Relaxed structures from a DFT study of an O vacancy near the interface of amorphous HfO2 on amorphous InGaZn4O7

They can include metastable forms and reference structures, such as a clean host or a free molecule. Learned potentials proposed many of the starting structures, and made any amorphous part.

A reaction's end (Ga11H2Hf40In11O156Zn44), relaxed in r2SCAN:
264
Lattice="11 0 0 0 11 0 0 0 26.5684" pbc="T T T"
O 4.384 8.598 0.151
O 10.951 7.082 0.53
O 2.95 6.459 0.67
In 1.473 2.457 0.9
O 6.771 8.954 0.922
O 9.72 9.46 0.874
Zn 7.318 7.086 1.082
Zn 0.16 10.752 1.079
O 6.164 5.53 1.314
Zn 5.879 1.771 1.446
O 1.29 4.441 1.473
Zn 2.853 8.342 1.459
O 1.849 9.928 1.55
In 7.999 10.498 1.573
O 5.143 10.956 1.55
Zn 4.425 6.008 1.985
O 10.859 1.53 2.052
Zn 3.309 0.019 2.233
Zn 10.181 7.883 2.154
O 7.786 1.421 2.308
Zn 5.53 9.13 2.499
O 2.596 1.811 2.554
O 5.373 3.23 2.582
O 8.89 4.096 2.659
Zn 6.912 4.34 2.689
O 8.428 7.204 2.747
Ga 9.296 2.33 2.768
O 4.231 7.801 2.891
Zn 1.477 5.181 3.201
O 3.455 5.421 3.617
O 0.114 6.527 3.609
O 7.058 9.94 3.582
Zn 0.964 1.825 3.834
In 3.721 3.204 3.761
O 10.203 9.171 3.933
In 9.055 5.666 4.107
O 3.974 10.585 4.091
Zn 8.166 8.558 4.299
Zn 5.796 0.226 4.387
O 1.7 3.557 4.41
O 9.937 1.861 4.507
O 7.088 4.878 4.607
Ga 3.61 7.048 4.622
O 2.181 8.377 4.613
Ga 0.391 7.964 4.745
Zn 10.146 10.918 4.764
O 5.034 2.05 5.033
O 1.209 0.279 5.275
Ga 2.712 10.055 5.251
Zn 6.377 3.351 5.461
O 8.278 7.195 5.641
O 5.065 7.389 5.706
O 10.052 4.962 5.849
Zn 1.065 4.682 5.908
Zn 9.577 3.056 6.091
Zn 6.529 6.137 6.082
O 2.411 6.095 6.236
O 9.239 10.633 6.44
O 6.103 10.836 6.373
O 0.108 7.873 6.554
O 7.748 2.426 6.687
Zn 5.412 8.987 6.73
Zn 4.702 1.289 6.767
Ga 1.031 1.236 6.942
O 0.472 3.006 6.891
O 5.348 4.508 6.863
O 3.327 9.449 6.936
Ga 7.742 0.541 6.993
In 9.468 6.578 7.308
O 2.881 1.109 7.405
Zn 3.709 5.299 7.467
Zn 2.009 7.69 7.502
Zn 10.385 9.491 7.496
O 7.614 5.559 7.942
H 9.034 3.86 8.329
O 6.372 8.361 8.35
In 6.553 3.674 8.42
O 5.239 2.017 8.505
Ga 2.714 10.486 8.479
O 1.219 9.3 8.614
H 9.295 3.27 8.709
Zn 0.701 3.923 8.674
O 10.749 5.616 8.705
O 7.659 0.316 8.802
O 9.406 8.351 8.794
O 2.662 4.166 8.867
O 3.421 6.968 8.852
Zn 3.318 2.35 9.209
Ga 0.291 0.942 9.259
Zn 4.669 8.346 9.443
In 6.785 6.489 9.605
O 4.206 10.224 9.619
Zn 5.73 0.559 9.664
O 10.873 2.619 9.843
In 7.733 9.375 9.801
O 2.087 0.753 9.873
O 5.359 4.945 10.007
O 10.132 10.949 10.289
O 7.358 3.156 10.43
In 3.291 5.535 10.437
Ga 10.332 5.948 10.44
In 10.968 9.001 10.372
Zn 8.233 1.376 10.469
O 8.477 6.156 10.87
O 6.091 8.019 10.86
O 4.099 2.13 11.042
O 0.607 7.142 11.019
O 6.901 10.995 11.133
Zn 5.579 3.399 11.367
O 8.982 8.925 11.509
In 3.323 10.998 11.545
Zn 8.451 4.3 11.634
O 10.443 4.58 11.704
Zn 10.828 2.636 11.753
O 1.573 9.775 11.898
O 2.299 4.613 12.072
O 3.742 6.898 12.088
Zn 2.097 7.95 12.18
Zn 9.462 10.693 12.221
O 9.11 1.64 12.284
Zn 2.756 2.684 12.39
Zn 8.33 7.423 12.54
Ga 5.192 7.964 12.568
O 4.705 9.744 12.592
O 1.038 1.825 12.988
Zn 6.369 10.798 12.972
Zn 0.568 5.455 13.074
O 5.152 4.04 13.171
O 6.576 7.05 13.411
O 3.728 0.949 13.46
O 8.195 4.129 13.556
Zn 3.492 5.137 13.611
Zn 1.048 10.886 13.707
O 6.556 1.64 13.792
O 1.397 7.124 13.773
Ga 8.287 2.299 13.865
O 9.567 6.682 13.873
O 10.216 9.997 13.866
Zn 6.496 5.111 13.967
Zn 10.759 8.145 14.33
O 7.161 9.602 14.296
O 2.959 3.221 14.388
O 10.937 4.28 14.634
Zn 4.085 10.271 14.61
Hf 4.814 2.253 14.68
O 4.527 8.214 14.727
O 2.185 9.734 14.87
Hf 1.146 2.707 14.991
O 9.326 1.537 15.178
Hf 9.284 5.275 15.337
O 3.111 5.766 15.435
Hf 2.586 7.723 15.42
Hf 8.751 10.338 15.37
Hf 6.514 7.857 15.532
O 0.991 0.872 15.614
O 7.267 5.905 15.609
O 4.771 0.698 16.017
O 5.105 3.775 16.04
O 8.479 8.353 16.108
O 8.204 3.768 16.223
O 0.652 7.946 16.154
O 7.545 0.469 16.547
O 10.258 10.005 16.617
O 1.845 3.322 16.814
Hf 1.317 10.284 16.872
O 5.378 6.57 17.017
O 5.883 9.107 17.018
Hf 3.393 4.647 17.124
O 9.818 6.03 17.121
Hf 8.738 2.078 17.221
O 2.908 8.784 17.184
Hf 6.603 4.717 17.373
Hf 10.103 8.035 17.466
Hf 5.848 0.075 17.669
O 1.947 0.701 18.093
O 10.252 3.518 18.062
Hf 4.472 7.926 18.193
O 10.152 1.033 18.3
O 7.243 2.857 18.326
O 2.972 6.236 18.32
Hf 0.908 2.308 18.521
O 4.888 4.269 18.504
O 0.336 9.388 18.643
O 7.682 5.807 18.737
O 8.75 8.66 18.917
O 7.485 0.279 19.015
O 4.726 9.882 18.969
O 5.085 1.491 19.211
O 2.31 3.801 19.228
Hf 9.562 5.108 19.187
O 0.273 6.834 19.314
Hf 9.352 10.602 19.568
O 5.628 7.416 19.835
Hf 4.181 3.228 20.09
Hf 1.832 5.669 20.092
Hf 7.199 1.981 20.319
Hf 7.654 7.688 20.302
O 8.643 3.627 20.379
Hf 1.061 8.77 20.378
O 0.624 1.994 20.524
O 2.74 7.567 20.626
O 2.383 10.31 20.564
Hf 4.343 10.967 20.56
O 10.939 4.665 20.738
O 8.972 1.111 20.854
O 8.968 6.395 20.94
O 5.889 3.407 21.115
O 10.867 10.339 21.055
O 3.322 1.667 21.191
O 3.572 5.002 21.19
O 8.339 9.506 21.286
O 6.149 0.511 21.436
Hf 10.002 2.731 21.574
Hf 4.676 7.364 21.671
Hf 1.572 0.71 21.848
O 4.688 9.434 21.894
O 10.945 7.979 22.057
O 6.691 7.979 22.167
O 1.397 5.93 22.312
Hf 10.209 5.883 22.474
O 5.733 5.87 22.647
O 7.843 2.521 22.675
Hf 6.564 10.033 22.729
Hf 9.864 9.856 22.843
O 10.831 1.144 22.953
O 1.733 3.254 22.993
Hf 6.533 4.053 22.981
O 1.638 9.714 23.003
Hf 2.958 4.68 23.144
O 10.289 3.929 23.203
O 8.26 5.47 23.442
O 3.556 7.257 23.367
Hf 1.529 7.704 23.456
O 4.615 3.469 23.646
O 8.263 10.871 23.565
O 2.348 0.986 23.795
O 8.823 8.248 23.776
Hf 7.092 7.062 24.092
O 5.706 0.575 24.237
Hf 0.53 2.453 24.51
O 10.951 6.704 24.459
O 6.032 8.874 24.517
Hf 7.743 1.494 24.661
O 10.77 9.653 24.727
Hf 4.042 1.874 24.866
Zn 9.124 4.129 24.898
O 2.462 5.648 24.874
O 7.171 3.562 24.98
Hf 1.828 10.416 25.003
O 9.531 2.074 25.115
O 5.587 6.099 25.26
O 2.139 8.398 25.283
Hf 3.899 7.146 25.483
O 2.378 2.879 25.633
Hf 9.847 8.072 25.629
O 10.96 4.095 25.734
O 3.647 0.008 25.775
O 8.18 6.984 25.903
O 0.802 0.847 26.068
Hf 5.54 10.168 26.073
O 7.268 0.369 26.321
Zn 5.892 4.38 26.271
O 5.104 2.578 26.388
Hf 1.093 5.6 26.41

A reaction's end (Ga11H2Hf40In11O156Zn44), relaxed in r2SCAN:
264
Lattice="11 0 0 0 11 0 0 0 26.5684" pbc="T T T"
O 4.4 8.598 0.142
O 10.968 7.086 0.544
O 2.971 6.452 0.665
In 1.509 2.484 0.831
O 6.789 8.941 0.928
O 9.753 9.463 0.883
Zn 7.358 7.086 1.107
Zn 0.201 10.749 1.061
O 6.212 5.52 1.311
Zn 5.934 1.774 1.413
O 1.311 4.443 1.469
Zn 2.893 8.337 1.474
O 1.894 9.934 1.545
O 5.208 10.961 1.512
In 8.021 10.482 1.572
O 10.893 1.549 2.008
Zn 4.463 5.988 1.96
Zn 3.372 0.04 2.159
Zn 10.206 7.882 2.171
O 7.826 1.405 2.316
O 2.699 1.85 2.439
Zn 5.553 9.139 2.534
O 5.45 3.221 2.566
O 8.945 4.079 2.68
Zn 6.973 4.343 2.689
Ga 9.333 2.312 2.783
O 8.471 7.184 2.776
O 4.281 7.758 2.881
Zn 1.528 5.135 3.211
O 3.504 5.376 3.601
O 0.155 6.457 3.64
O 7.132 9.916 3.579
Zn 1.036 1.832 3.661
In 3.798 3.178 3.738
O 10.285 9.126 3.933
O 4.128 10.489 3.984
In 9.111 5.635 4.138
Zn 8.238 8.556 4.349
Zn 5.905 0.228 4.378
O 1.772 3.491 4.432
O 9.997 1.824 4.514
O 7.138 4.854 4.619
Ga 3.659 6.996 4.61
O 2.232 8.317 4.56
Zn 10.225 10.891 4.739
Ga 0.449 7.904 4.753
O 1.423 0.316 4.918
O 5.12 2.023 5.013
Ga 2.817 9.998 5.11
Zn 6.446 3.329 5.481
O 8.323 7.152 5.661
O 5.091 7.37 5.712
Zn 1.104 4.633 5.914
O 10.107 4.889 5.893
Zn 9.642 2.981 6.138
Zn 6.559 6.117 6.084
O 2.445 6.054 6.223
O 9.176 10.475 6.314
O 6.155 10.818 6.371
Ga 1.315 1.271 6.563
O 0.142 7.81 6.556
Zn 5.41 8.985 6.725
Zn 4.822 1.276 6.77
O 7.822 2.404 6.762
O 0.547 2.887 6.932
O 5.391 4.488 6.86
O 3.306 9.489 6.869
Ga 7.817 0.487 7.016
H 0.704 10.921 7.177
O 2.99 1.171 7.335
In 9.483 6.538 7.34
Zn 10.409 9.454 7.444
Zn 3.748 5.279 7.468
Zn 2.009 7.646 7.521
O 7.637 5.531 7.982
H 10.122 1.041 8.08
In 6.61 3.654 8.422
O 6.333 8.354 8.36
Ga 2.592 10.501 8.395
O 5.26 2.032 8.521
Zn 0.69 3.914 8.704
O 1.235 9.192 8.664
O 7.63 0.262 8.817
O 2.646 4.182 8.842
O 10.706 5.58 8.753
O 3.435 6.959 8.84
O 9.404 8.38 8.788
Zn 3.269 2.343 9.122
Ga 0.011 1.105 9.36
Zn 4.62 8.394 9.444
Zn 5.697 0.523 9.625
O 1.85 0.809 9.627
In 6.728 6.48 9.606
O 4.088 10.273 9.583
In 7.709 9.349 9.824
O 10.781 2.794 9.966
O 5.319 4.926 10.005
O 7.338 3.149 10.437
In 3.265 5.539 10.432
In 10.934 9.032 10.37
Zn 8.17 1.357 10.517
Ga 10.288 5.951 10.484
O 10.089 10.96 10.465
O 8.419 6.157 10.878
O 6.027 8.021 10.857
O 3.968 2.099 10.987
O 0.55 7.172 11.045
O 6.824 10.995 11.136
Zn 5.505 3.366 11.326
In 3.285 0.021 11.507
O 8.919 8.909 11.538
Zn 8.394 4.307 11.657
O 10.375 4.65 11.81
Zn 10.746 2.707 11.868
O 1.571 9.821 11.888
O 2.261 4.623 12.063
O 3.697 6.903 12.092
Zn 2.061 7.977 12.167
O 9.044 1.653 12.332
Zn 9.394 10.681 12.29
Zn 2.695 2.699 12.393
Zn 8.284 7.404 12.558
Ga 5.147 7.97 12.574
O 4.655 9.753 12.583
O 0.993 1.839 13.021
Zn 6.325 10.796 12.982
O 5.109 4.02 13.137
Zn 0.55 5.5 13.113
O 3.693 0.973 13.438
O 6.521 7.039 13.42
O 8.144 4.137 13.585
Zn 3.462 5.148 13.594
Zn 1.022 10.907 13.717
O 6.513 1.635 13.811
O 1.376 7.165 13.777
Ga 8.235 2.308 13.907
O 9.528 6.704 13.903
O 10.201 10.004 13.899
Zn 6.435 5.096 13.985
Zn 10.729 8.155 14.35
O 7.142 9.601 14.294
O 2.923 3.239 14.393
Zn 4.046 10.291 14.595
Hf 4.773 2.26 14.679
O 10.915 4.299 14.66
O 4.5 8.237 14.726
O 2.155 9.756 14.883
Hf 1.117 2.725 15.016
O 9.303 1.547 15.201
Hf 9.252 5.282 15.346
O 3.091 5.784 15.421
Hf 2.569 7.743 15.425
Hf 8.723 10.338 15.388
Hf 6.489 7.86 15.532
O 0.963 0.892 15.646
O 7.236 5.908 15.618
O 4.733 0.705 16.018
O 5.098 3.798 16.019
O 8.45 8.359 16.122
O 8.184 3.77 16.24
O 0.634 7.954 16.166
O 7.511 0.482 16.541
O 10.23 10.01 16.637
O 1.845 3.34 16.828
Hf 1.295 10.295 16.887
O 5.346 6.573 17.018
O 5.858 9.112 17.015
Hf 3.388 4.671 17.113
O 9.795 6.035 17.131
Hf 8.724 2.076 17.237
O 2.889 8.795 17.193
Hf 6.592 4.722 17.382
Hf 10.086 8.037 17.474
Hf 5.825 0.083 17.665
O 1.946 0.703 18.108
O 10.245 3.521 18.065
Hf 4.454 7.932 18.2
O 10.15 1.036 18.303
O 7.23 2.87 18.337
O 2.959 6.241 18.325
Hf 0.904 2.312 18.524
O 4.873 4.267 18.494
O 7.67 5.816 18.748
O 0.323 9.39 18.654
O 8.737 8.662 18.922
O 7.489 0.291 19
O 4.722 9.884 18.975
O 5.083 1.489 19.211
O 2.3 3.8 19.248
Hf 9.557 5.112 19.189
O 0.27 6.832 19.319
Hf 9.351 10.601 19.569
O 5.619 7.415 19.834
Hf 4.178 3.228 20.088
Hf 1.827 5.665 20.101
Hf 7.198 1.98 20.318
Hf 7.648 7.678 20.297
O 8.641 3.63 20.38
Hf 1.062 8.767 20.385
O 0.616 1.991 20.522
O 2.739 7.563 20.636
O 2.387 10.307 20.569
Hf 4.347 10.965 20.567
O 10.932 4.666 20.744
O 8.973 1.111 20.85
O 8.968 6.395 20.942
O 5.89 3.407 21.11
O 10.867 10.335 21.057
O 3.325 1.667 21.183
O 3.577 5.001 21.2
O 8.338 9.506 21.289
O 6.157 0.509 21.435
Hf 9.998 2.732 21.575
Hf 4.682 7.355 21.676
Hf 1.575 0.715 21.839
O 4.703 9.429 21.895
O 10.951 7.966 22.061
O 6.701 7.968 22.164
O 1.402 5.917 22.319
Hf 10.208 5.885 22.476
O 7.858 2.521 22.669
O 5.746 5.866 22.651
Hf 6.588 10.022 22.715
O 1.727 3.227 22.944
Hf 9.882 9.851 22.851
O 10.836 1.135 22.954
Hf 6.542 4.051 22.974
O 1.629 9.702 23
Hf 2.95 4.651 23.145
O 10.299 3.926 23.209
O 8.276 5.469 23.443
O 3.571 7.27 23.371
Hf 1.541 7.691 23.458
O 4.625 3.46 23.627
O 8.281 10.869 23.56
O 2.378 0.97 23.775
O 8.839 8.244 23.78
Hf 7.107 7.059 24.099
O 5.73 0.575 24.234
Hf 0.538 2.453 24.487
O 10.963 6.702 24.473
O 6.06 8.871 24.51
Hf 7.763 1.489 24.656
O 10.779 9.659 24.74
Hf 4.074 1.858 24.847
Zn 9.14 4.127 24.904
O 2.466 5.655 24.862
O 7.186 3.559 24.974
Hf 1.847 10.411 24.99
O 9.548 2.076 25.114
O 5.601 6.096 25.263
O 2.147 8.394 25.284
Hf 3.913 7.145 25.48
O 2.404 2.9 25.564
Hf 9.862 8.074 25.638
O 10.988 4.09 25.738
O 3.667 0.003 25.769
O 8.199 6.98 25.909
O 0.833 0.854 26.051
Hf 5.567 10.161 26.07
O 7.303 0.363 26.314
Zn 5.915 4.378 26.269
O 5.115 2.58 26.374
Hf 1.107 5.612 26.409

A reaction's end (Ga11H2Hf40In11O156Zn44), relaxed in r2SCAN:
264
Lattice="11 0 0 0 11 0 0 0 26.5684" pbc="T T T"
O 4.383 8.565 0.134
O 10.958 7.067 0.546
O 2.946 6.421 0.652
In 1.432 2.46 0.884
O 6.76 8.909 0.914
O 9.705 9.428 0.935
Zn 7.322 7.056 1.078
Zn 0.114 10.753 1.073
O 6.165 5.513 1.315
Zn 5.862 1.73 1.445
Zn 2.826 8.309 1.428
O 1.844 9.918 1.391
O 1.261 4.434 1.456
O 5.126 10.917 1.527
In 7.959 10.456 1.592
Zn 4.418 5.989 1.975
O 10.831 1.5 2.077
Zn 3.279 -0.001 2.166
Zn 10.228 7.882 2.194
O 7.745 1.368 2.336
O 2.567 1.786 2.511
O 5.353 3.215 2.54
Zn 5.479 9.084 2.47
O 8.858 4.011 2.643
Zn 6.887 4.308 2.688
Ga 9.26 2.246 2.816
O 8.445 7.174 2.76
O 4.165 7.778 2.876
Zn 1.482 5.154 3.183
O 3.453 5.378 3.581
O 0.112 6.496 3.597
O 6.96 9.883 3.566
In 3.694 3.172 3.715
Zn 0.935 1.768 3.83
In 9.097 5.594 4.011
O 10.197 9.097 4.049
O 3.874 10.64 4.064
Zn 8.16 8.551 4.232
Zn 5.719 0.164 4.42
O 1.669 3.511 4.378
O 9.888 1.785 4.562
O 7.111 4.952 4.587
Ga 3.561 7.005 4.633
O 2.135 8.364 4.602
Ga 0.377 7.866 4.847
O 5.039 2.113 5.013
Zn 10.077 10.833 4.952
Ga 2.632 10.053 5.221
O 1.14 0.288 5.29
Zn 6.355 3.435 5.459
O 5.032 7.442 5.67
O 10.028 4.91 5.768
O 8.214 7.35 5.798
Zn 1.105 4.658 5.885
Zn 6.486 6.193 6.048
Zn 9.578 3.024 6.096
O 2.484 6.033 6.136
O 8.62 10.483 6.168
O 5.871 10.909 6.422
O 0.207 7.529 6.622
Zn 4.593 1.412 6.738
O 7.735 2.531 6.751
Zn 5.166 9.012 6.816
O 0.467 3.046 6.902
O 5.385 4.574 6.852
O 3.219 9.488 6.918
Ga 7.505 0.672 6.985
Ga 1.017 1.259 6.958
Zn 8.137 8.864 7.104
H 10.838 9.387 7.11
In 9.556 6.374 7.302
H 10.609 10.087 7.25
O 2.845 1.143 7.43
Zn 3.73 5.316 7.451
Zn 2.012 7.68 7.532
O 7.67 5.529 7.954
O 6.473 8.491 8.202
In 6.58 3.74 8.438
O 5.215 2.125 8.476
Ga 2.71 10.511 8.531
Zn 0.661 3.849 8.734
O 3.511 6.915 8.724
O 9.078 8.154 8.719
O 7.617 0.37 8.788
O 10.715 5.513 8.802
O 2.622 4.194 8.907
O 1.539 9.117 8.907
Ga 0.28 0.956 9.24
Zn 3.297 2.393 9.219
In 6.889 6.603 9.545
O 4.245 10.278 9.632
Zn 5.69 0.726 9.697
Zn 4.403 8.329 9.744
O 10.649 2.585 9.825
O 2.079 0.845 9.893
In 10.704 8.899 9.86
In 7.534 9.512 9.947
O 5.433 5.033 10.033
O 10.126 10.892 10.189
Zn 8.344 1.427 10.42
O 7.406 3.181 10.418
In 3.357 5.573 10.412
Ga 10.316 5.944 10.513
O 6.118 8.096 10.797
O 8.469 6.128 10.92
O 4.137 2.198 11.037
O 0.426 7.307 10.986
O 6.867 0.176 11.153
Zn 5.626 3.464 11.358
O 8.919 8.964 11.449
O 3.675 7.404 11.549
In 3.362 0.074 11.566
Zn 8.5 4.284 11.636
Zn 10.857 2.634 11.738
O 10.546 4.591 11.754
Zn 1.91 8.149 12.017
O 1.63 10.029 12.079
Zn 9.704 10.635 12.139
O 2.494 4.753 12.168
O 9.186 1.59 12.277
Zn 2.822 2.746 12.425
Zn 8.338 7.462 12.515
Ga 5.138 8.028 12.585
O 4.788 9.842 12.626
O 1.089 1.958 13.006
Zn 6.456 10.849 12.997
Zn 0.694 5.463 13.094
O 5.21 4.041 13.199
O 6.553 7.053 13.332
O 3.795 1.038 13.466
O 8.273 4.114 13.555
O 1.476 7.188 13.667
Ga 8.374 2.278 13.843
Zn 3.569 5.022 13.826
Zn 1.1 10.935 13.763
O 6.636 1.654 13.856
Zn 6.581 5.131 13.914
O 9.552 6.715 13.871
O 10.245 9.995 13.867
Zn 10.789 8.143 14.268
O 7.196 9.584 14.291
O 2.995 3.215 14.468
O 4.529 8.129 14.597
Zn 4.115 10.315 14.577
Hf 4.884 2.254 14.717
O 0.008 4.35 14.663
Hf 1.157 2.728 15.021
O 2.268 9.775 14.95
O 9.391 1.558 15.194
Hf 9.316 5.293 15.327
Hf 2.586 7.737 15.373
Hf 8.79 10.327 15.366
O 3.082 5.776 15.524
Hf 6.542 7.859 15.49
O 1.019 0.877 15.615
O 7.288 5.916 15.574
O 4.811 0.693 16.022
O 5.11 3.796 16.07
O 0.651 7.901 16.089
O 8.488 8.36 16.122
O 8.233 3.792 16.235
O 7.589 0.457 16.551
O 10.305 9.99 16.603
O 1.848 3.317 16.854
Hf 1.358 10.28 16.886
O 5.409 6.556 17.009
O 5.858 9.1 16.953
O 9.828 6.026 17.129
Hf 8.772 2.086 17.213
Hf 3.398 4.634 17.202
O 2.911 8.718 17.186
Hf 6.62 4.715 17.365
Hf 10.132 8.027 17.449
Hf 5.88 0.055 17.669
O 1.979 0.693 18.105
O 10.27 3.503 18.071
Hf 4.494 7.9 18.177
O 10.167 1.011 18.301
O 7.256 2.827 18.313
O 3.018 6.221 18.404
Hf 0.918 2.288 18.541
O 4.921 4.25 18.535
O 0.382 9.351 18.626
O 7.695 5.799 18.745
O 8.785 8.632 18.921
O 7.488 0.233 19.025
O 4.748 9.857 18.954
O 5.099 1.466 19.212
O 2.334 3.782 19.244
Hf 9.577 5.098 19.193
O 0.294 6.802 19.328
Hf 9.36 10.581 19.573
O 5.636 7.398 19.835
Hf 4.201 3.195 20.109
Hf 1.837 5.641 20.136
Hf 7.209 1.956 20.308
Hf 7.67 7.66 20.296
O 8.652 3.604 20.375
Hf 1.065 8.738 20.383
O 0.633 1.964 20.533
O 2.395 10.275 20.591
Hf 4.357 10.931 20.558
O 10.944 4.636 20.747
O 2.717 7.534 20.714
O 8.979 1.091 20.847
O 8.978 6.368 20.949
O 5.908 3.374 21.125
O 10.872 10.304 21.053
O 3.341 1.63 21.203
O 3.587 4.965 21.221
O 8.352 9.481 21.29
O 6.161 0.485 21.433
Hf 10.006 2.709 21.579
Hf 4.696 7.323 21.677
Hf 1.582 0.685 21.867
O 4.712 9.399 21.884
O 10.96 7.934 22.06
O 6.713 7.943 22.164
O 1.401 5.868 22.337
Hf 10.208 5.86 22.494
O 7.864 2.494 22.683
O 5.76 5.838 22.653
Hf 6.591 10 22.714
Hf 9.898 9.823 22.863
O 10.824 1.107 22.952
O 1.729 3.173 22.957
Hf 6.544 4.018 22.993
O 1.579 9.689 23.038
O 10.3 3.899 23.211
Hf 2.946 4.603 23.154
O 3.591 7.254 23.381
Hf 1.563 7.664 23.442
O 8.277 5.434 23.455
O 4.622 3.426 23.642
O 8.282 10.834 23.567
O 2.335 0.934 23.822
O 8.856 8.201 23.773
Hf 7.108 7.032 24.092
O 5.718 0.542 24.235
Hf 0.526 2.412 24.507
O 10.974 6.681 24.476
O 6.062 8.844 24.508
Hf 7.749 1.453 24.663
O 10.74 9.662 24.789
Hf 4.042 1.833 24.867
Zn 9.129 4.089 24.907
O 2.473 5.615 24.856
O 7.175 3.525 24.989
O 9.534 2.042 25.122
Hf 1.815 10.375 25.057
O 5.605 6.063 25.262
O 2.129 8.348 25.282
Hf 3.913 7.104 25.478
O 2.381 2.861 25.611
Hf 9.857 8.045 25.645
O 10.969 4.064 25.733
O 3.657 10.973 25.77
O 8.192 6.956 25.908
O 0.79 0.848 26.081
Hf 5.547 10.134 26.057
O 7.274 0.329 26.324
Zn 5.893 4.343 26.278
O 5.104 2.542 26.381
Hf 1.091 5.593 26.386
